Relaxed crystal structures

Cu7Si2 (Cmcm), relaxed in r2SCAN:
{"group": "Cmcm", "cell": {"a": 7.6, "b": 4.432, "c": 12.408}, "sites": [["Si", "8f", 0, 0.1763, 0.0896], ["Cu", "16h", 0.3355, 0.1808, 0.082], ["Cu", "4c", 0, 0.8529, 0.25], ["Cu", "8g", 0.3348, 0.8478, 0.25]]}

Cu5Si (C2/m), relaxed in r2SCAN:
{"group": "C2/m", "cell": {"a": 4.406, "b": 7.593, "c": 8.456, "beta": 100.96}, "sites": [["Si", "4i", 0.8724, 0, 0.1356], ["Cu", "8j", 0.8638, 0.3355, 0.123], ["Cu", "4i", 0.2886, 0, 0.376], ["Cu", "8j", 0.2896, 0.3339, 0.3763]]}

Cu2Si (I4/mmm), relaxed in r2SCAN:
{"group": "I4/mmm", "cell": {"a": 3.117, "c": 7.441}, "sites": [["Si", "2a", 0, 0, 0], ["Cu", "4e", 0, 0, 0.333]]}

Cu2Si (Immm), relaxed in r2SCAN:
{"group": "Immm", "cell": {"a": 2.734, "b": 3.537, "c": 7.402}, "sites": [["Si", "2a", 0, 0, 0], ["Cu", "4i", 0, 0, 0.3329]]}

Cu4Si (Cmcm), relaxed in r2SCAN:
{"group": "Cmcm", "cell": {"a": 7.603, "b": 4.425, "c": 20.635}, "sites": [["Si", "8f", 0, 0.1763, 0.0536], ["Cu", "16h", 0.3355, 0.1799, 0.0494], ["Cu", "8f", 0, 0.8527, 0.1502], ["Cu", "16h", 0.336, 0.8447, 0.1504], ["Si", "4c", 0, 0.1747, 0.25], ["Cu", "8g", 0.3337, 0.1776, 0.25]]}

Cu6Si (Cmcm), relaxed in r2SCAN:
{"group": "Cmcm", "cell": {"a": 7.6, "b": 4.389, "c": 29.013}, "sites": [["Si", "8f", 0, 0.178, 0.0392], ["Cu", "16h", 0.3356, 0.1813, 0.0351], ["Cu", "8f", 0, 0.8481, 0.1072], ["Cu", "16h", 0.3337, 0.8467, 0.108], ["Cu", "8f", 0, 0.1767, 0.1787], ["Cu", "16h", 0.3351, 0.1827, 0.1786], ["Si", "4c", 0, 0.848, 0.25], ["Cu", "8g", 0.3333, 0.8477, 0.25]]}

Cu7Si2 (C2/c), relaxed in r2SCAN:
{"group": "C2/c", "cell": {"a": 7.658, "b": 4.41, "c": 12.374, "beta": 88.94}, "sites": [["Si", "8f", 0.3369, 0.1609, 0.0903], ["Cu", "8f", 0.0066, 0.1636, 0.0814], ["Cu", "8f", 0.6712, 0.1545, 0.0814], ["Cu", "4e", 0, 0.8254, 0.25], ["Cu", "8f", 0.3326, 0.8276, 0.2502]]}

Cu5Si (P21), relaxed in r2SCAN:
{"group": "P2_1", "cell": {"a": 6.161, "b": 18.474, "c": 6.161, "beta": 89.84}, "sites": [["Cu", "2a", 0.0612, 0.0209, 0.8118], ["Cu", "2a", 0.0655, 0.354, 0.8153], ["Cu", "2a", 0.06, 0.686, 0.8138], ["Cu", "2a", 0.5606, 0.1446, 0.6888], ["Cu", "2a", 0.564, 0.4787, 0.688], ["Cu", "2a", 0.5631, 0.8132, 0.6904], ["Cu", "2a", 0.0464, 0.2917, 0.4505], ["Cu", "2a", 0.0468, 0.6228, 0.4516], ["Cu", "2a", 0.0415, 0.9567, 0.449], ["Cu", "2a", 0.5453, 0.2096, 0.047], ["Cu", "2a", 0.5455, 0.541, 0.0515], ["Cu", "2a", 0.5441, 0.8769, 0.0474], ["Cu", "2a", 0.6985, 0.0141, 0.6186], ["Cu", "2a", 0.702, 0.3483, 0.6273], ["Cu", "2a", 0.7033, 0.6819, 0.6203], ["Cu", "2a", 0.2011, 0.1508, 0.8775], ["Cu", "2a", 0.2016, 0.4855, 0.8786], ["Cu", "2a", 0.1992, 0.8178, 0.8793], ["Cu", "2a", 0.8764, 0.2329, 0.7958], ["Cu", "2a", 0.8707, 0.566, 0.7952], ["Cu", "2a", 0.8722, 0.9006, 0.794], ["Cu", "2a", 0.371, 0.2663, 0.7058], ["Cu", "2a", 0.3753, 0.5997, 0.7074], ["Cu", "2a", 0.3657, 0.9319, 0.7017], ["Cu", "2a", 0.6905, 0.23, 0.4407], ["Si", "2a", 0.6912, 0.5641, 0.4424], ["Si", "2a", 0.6878, 0.8956, 0.4402], ["Si", "2a", 0.1909, 0.2686, 0.0619], ["Si", "2a", 0.1936, 0.6036, 0.0597], ["Si", "2a", 0.1894, 0.9359, 0.0585]]}
